Relaxed structures: Cmce Ga(111) on Fm-3m MgO(100)

4 cells of Ga(111) on 12 of MgO(100), with [1-10] along [011]; the film is strained by +1.4% and −0.1% in the plane and −0.1% along its normal. The learned potential PET-MAD placed the film on the substrate, for up to three pairs of terminations. DFT then relaxed up to 6 Å on each side of the interface, with the rest of the substrate held and the rest of the film rigid, and the same atoms of each slab alone.

The interface (Ga64Mg108O108), relaxed in r2SCAN+rVV10:
280
Lattice="8.8772 0 0 0 11.8363 0 0 0 43.2" pbc="T T F"
Mg 2.956 0 7.181
Mg 5.915 0 7.181
Mg 8.875 0 7.181
O 1.477 1.479 7.165
O 4.436 1.479 7.165
O 7.396 1.479 7.165
Mg 2.956 2.959 7.181
Mg 5.915 2.959 7.181
Mg 8.875 2.959 7.181
O 1.477 4.438 7.165
O 4.436 4.438 7.165
O 7.396 4.438 7.165
Mg 2.956 5.918 7.181
Mg 5.915 5.918 7.181
Mg 8.875 5.918 7.181
O 1.477 7.397 7.165
O 4.436 7.397 7.165
O 7.396 7.397 7.165
Mg 2.956 8.877 7.181
Mg 5.915 8.877 7.181
Mg 8.875 8.877 7.181
O 1.477 10.357 7.165
O 4.436 10.357 7.165
O 7.396 10.357 7.165
O 2.956 0 9.287
O 5.915 0 9.287
O 8.874 0 9.287
Mg 1.477 1.479 9.269
Mg 4.436 1.479 9.269
Mg 7.395 1.479 9.269
O 2.956 2.959 9.287
O 5.915 2.959 9.287
O 8.874 2.959 9.287
Mg 1.477 4.439 9.269
Mg 4.436 4.439 9.269
Mg 7.395 4.439 9.269
O 2.956 5.918 9.287
O 5.915 5.918 9.287
O 8.874 5.918 9.287
Mg 1.477 7.397 9.269
Mg 4.436 7.397 9.269
Mg 7.395 7.397 9.269
O 2.956 8.877 9.287
O 5.915 8.877 9.287
O 8.874 8.877 9.287
Mg 1.477 10.357 9.269
Mg 4.436 10.357 9.269
Mg 7.395 10.357 9.269
Mg 2.957 0 11.363
Mg 5.916 0 11.363
Mg 8.875 0 11.363
O 1.478 1.479 11.381
O 4.437 1.479 11.381
O 7.396 1.479 11.381
Mg 2.957 2.959 11.363
Mg 5.916 2.959 11.363
Mg 8.875 2.959 11.363
O 1.478 4.438 11.381
O 4.437 4.438 11.381
O 7.396 4.438 11.381
Mg 2.957 5.918 11.363
Mg 5.916 5.918 11.363
Mg 8.875 5.918 11.363
O 1.478 7.397 11.381
O 4.437 7.397 11.381
O 7.396 7.397 11.381
Mg 2.957 8.877 11.363
Mg 5.916 8.877 11.363
Mg 8.875 8.877 11.363
O 1.478 10.356 11.381
O 4.437 10.356 11.381
O 7.396 10.356 11.381
O 0 0 13.463
O 2.959 0 13.463
O 5.918 0 13.463
Mg 1.48 1.48 13.463
Mg 4.439 1.48 13.463
Mg 7.398 1.48 13.463
O 0 2.959 13.463
O 2.959 2.959 13.463
O 5.918 2.959 13.463
Mg 1.48 4.439 13.463
Mg 4.439 4.439 13.463
Mg 7.398 4.439 13.463
O 0 5.918 13.463
O 2.959 5.918 13.463
O 5.918 5.918 13.463
Mg 1.48 7.398 13.463
Mg 4.439 7.398 13.463
Mg 7.398 7.398 13.463
O 0 8.877 13.463
O 2.959 8.877 13.463
O 5.918 8.877 13.463
Mg 1.48 10.357 13.463
Mg 4.439 10.357 13.463
Mg 7.398 10.357 13.463
Mg 0 0 15.556
Mg 2.959 0 15.556
Mg 5.918 0 15.556
O 1.48 1.48 15.556
O 4.439 1.48 15.556
O 7.398 1.48 15.556
Mg 0 2.959 15.556
Mg 2.959 2.959 15.556
Mg 5.918 2.959 15.556
O 1.48 4.439 15.556
O 4.439 4.439 15.556
O 7.398 4.439 15.556
Mg 0 5.918 15.556
Mg 2.959 5.918 15.556
Mg 5.918 5.918 15.556
O 1.48 7.398 15.556
O 4.439 7.398 15.556
O 7.398 7.398 15.556
Mg 0 8.877 15.556
Mg 2.959 8.877 15.556
Mg 5.918 8.877 15.556
O 1.48 10.357 15.556
O 4.439 10.357 15.556
O 7.398 10.357 15.556
O 0 0 17.648
O 2.959 0 17.648
O 5.918 0 17.648
Mg 1.48 1.48 17.648
Mg 4.439 1.48 17.648
Mg 7.398 1.48 17.648
O 0 2.959 17.648
O 2.959 2.959 17.648
O 5.918 2.959 17.648
Mg 1.48 4.439 17.648
Mg 4.439 4.439 17.648
Mg 7.398 4.439 17.648
O 0 5.918 17.648
O 2.959 5.918 17.648
O 5.918 5.918 17.648
Mg 1.48 7.398 17.648
Mg 4.439 7.398 17.648
Mg 7.398 7.398 17.648
O 0 8.877 17.648
O 2.959 8.877 17.648
O 5.918 8.877 17.648
Mg 1.48 10.357 17.648
Mg 4.439 10.357 17.648
Mg 7.398 10.357 17.648
Mg 0.003 0.002 19.747
Mg 5.917 0.001 19.749
Mg 2.961 2.961 19.747
Mg 8.874 2.96 19.747
O 1.478 4.44 19.739
O 4.434 4.44 19.746
O 7.4 4.44 19.747
Mg 2.961 5.92 19.748
Mg 8.874 5.92 19.747
Mg 0.003 8.878 19.747
Mg 5.916 8.88 19.748
O 1.478 10.357 19.746
O 4.443 10.358 19.747
O 7.398 10.358 19.741
O 1.478 1.483 19.75
O 4.439 1.481 19.751
O 7.399 1.48 19.751
Mg 5.918 2.962 19.751
Mg 5.917 5.917 19.75
O 1.479 7.397 19.751
O 4.439 7.399 19.752
O 7.399 7.401 19.75
Mg 2.961 8.88 19.751
Mg 2.961 11.835 19.75
O 2.963 0.003 21.835
Mg 1.485 1.487 21.849
O 5.916 2.959 21.837
Mg 1.476 4.443 21.808
O 5.914 5.923 21.835
Mg 7.393 7.404 21.849
O 2.966 8.877 21.841
Mg 7.401 10.361 21.817
Mg 4.441 1.483 21.851
Mg 7.392 1.481 21.854
O 0.016 2.977 21.861
O 2.94 2.985 21.861
Mg 4.439 4.44 21.858
Mg 7.392 4.438 21.857
O 0.014 5.904 21.858
O 2.943 5.9 21.864
Mg 1.485 7.397 21.855
Mg 4.438 7.401 21.853
O 5.932 8.902 21.866
O 8.864 8.893 21.853
Mg 1.486 10.355 21.852
Mg 4.44 10.358 21.863
O 5.934 11.817 21.866
O 8.865 11.828 21.853
Mg 0.055 0.041 23.946
Mg 2.956 0.005 23.946
O 1.488 1.498 23.921
O 4.433 1.483 23.911
O 7.398 1.469 23.922
O 4.426 4.443 23.945
O 7.396 4.439 23.931
Mg 5.926 5.922 23.946
O 1.487 7.385 23.918
O 4.444 7.4 23.936
O 7.388 7.417 23.907
O 1.473 10.358 23.916
Mg 5.881 0.046 23.99
Mg 2.993 2.926 23.974
Mg 8.831 2.926 23.973
Mg 5.916 2.959 23.972
Mg 2.99 5.958 23.983
Mg 8.822 5.962 23.964
Mg 0.046 8.84 23.958
Mg 5.894 8.844 23.986
Mg 2.954 8.88 23.975
O 4.451 10.359 23.972
O 1.464 4.446 24.242
O 7.432 10.367 24.204
Ga 1.176 4.501 26.276
Ga 7.585 10.461 26.258
Ga 5.474 4.602 26.737
Ga 3.306 10.51 26.701
Ga 2.296 1.123 26.932
Ga 6.785 1.082 26.886
Ga 0.111 6.967 26.941
Ga 4.528 7.066 26.866
Ga 4.518 2.264 27.008
Ga 2.236 8.222 27.082
Ga 0.02 2.351 27.171
Ga 6.72 8.229 27.154
Ga 7.767 4.733 27.65
Ga 0.869 10.702 27.56
Ga 3.159 4.831 27.711
Ga 5.505 10.655 27.764
Ga 1.123 1.048 29.308
Ga 5.582 1.059 29.262
Ga 7.812 6.938 29.289
Ga 3.341 7.015 29.307
Ga 0.023 3.451 29.735
Ga 4.46 3.454 29.66
Ga 6.685 9.349 29.743
Ga 2.219 9.401 29.658
Ga 6.566 4.705 30.131
Ga 8.791 10.62 30.11
Ga 2.13 4.701 30.154
Ga 4.328 10.63 30.172
Ga 3.245 1.197 30.619
Ga 5.45 7.085 30.638
Ga 7.649 1.177 30.658
Ga 1.013 7.123 30.655
Ga 3.389 3.417 32.201
Ga 7.827 3.417 32.201
Ga 1.17 9.335 32.201
Ga 5.608 9.335 32.201
Ga 2.306 5.864 32.624
Ga 6.745 5.864 32.624
Ga 0.087 11.782 32.624
Ga 4.525 11.782 32.624
Ga 2.168 1.196 33.198
Ga 6.606 1.196 33.198
Ga 4.387 7.114 33.198
Ga 8.825 7.114 33.198
Ga 1.083 3.579 33.464
Ga 5.521 3.579 33.464
Ga 3.302 9.497 33.464
Ga 7.741 9.497 33.464
Ga 1.238 5.76 35.068
Ga 5.677 5.76 35.068
Ga 3.458 11.678 35.068
Ga 7.896 11.678 35.068
Ga 2.184 2.47 35.768
Ga 6.622 2.47 35.768
Ga 4.403 8.388 35.768
Ga 8.842 8.388 35.768
Ga 4.373 3.615 35.91
Ga 8.812 3.615 35.91
Ga 2.154 9.533 35.91
Ga 6.593 9.533 35.91
Ga 1.19 0.189 36.142
Ga 5.628 0.189 36.142
Ga 3.409 6.107 36.142
Ga 7.848 6.107 36.142

The strained slab of Cmce Ga(111) alone (Ga64), relaxed in r2SCAN+rVV10:
64
Lattice="8.8772 0 0 0 11.8363 0 0 0 23.04" pbc="T T F"
Ga 1.058 4.639 6.724
Ga 7.716 10.564 6.729
Ga 5.502 4.643 6.773
Ga 3.283 10.555 6.766
Ga 2.286 1.14 7.034
Ga 6.724 1.141 7.022
Ga 0.066 7.053 7.019
Ga 4.508 7.064 7.038
Ga 0.026 2.336 7.153
Ga 4.465 2.333 7.156
Ga 2.242 8.249 7.156
Ga 6.689 8.256 7.152
Ga 3.228 4.806 7.861
Ga 7.689 4.797 7.874
Ga 1.011 10.719 7.862
Ga 5.466 10.719 7.874
Ga 1.156 1.136 9.437
Ga 5.599 1.135 9.433
Ga 3.375 7.056 9.44
Ga 7.819 7.052 9.43
Ga 4.493 3.518 9.841
Ga 2.274 9.439 9.844
Ga 0.06 3.518 9.853
Ga 6.718 9.433 9.85
Ga 2.155 4.775 10.303
Ga 6.588 4.773 10.301
Ga 4.372 10.691 10.302
Ga 8.81 10.694 10.302
Ga 3.25 1.263 10.784
Ga 7.687 1.266 10.786
Ga 1.029 7.184 10.786
Ga 5.47 7.181 10.784
Ga 3.431 3.499 12.345
Ga 7.87 3.499 12.345
Ga 1.212 9.418 12.345
Ga 5.651 9.418 12.345
Ga 0.129 0.028 12.769
Ga 4.568 0.028 12.769
Ga 2.349 5.946 12.769
Ga 6.787 5.946 12.769
Ga 2.21 1.278 13.342
Ga 6.649 1.278 13.342
Ga 4.429 7.196 13.342
Ga 8.868 7.196 13.342
Ga 1.125 3.662 13.609
Ga 5.564 3.662 13.609
Ga 3.345 9.58 13.609
Ga 7.783 9.58 13.609
Ga 1.281 5.842 15.212
Ga 5.719 5.842 15.212
Ga 3.5 11.76 15.212
Ga 7.939 11.76 15.212
Ga 2.226 2.552 15.912
Ga 6.665 2.552 15.912
Ga 0.007 8.47 15.912
Ga 4.445 8.47 15.912
Ga 4.416 3.697 16.055
Ga 8.854 3.697 16.055
Ga 2.197 9.616 16.055
Ga 6.635 9.616 16.055
Ga 1.232 0.271 16.287
Ga 5.671 0.271 16.287
Ga 3.451 6.189 16.287
Ga 7.89 6.189 16.287
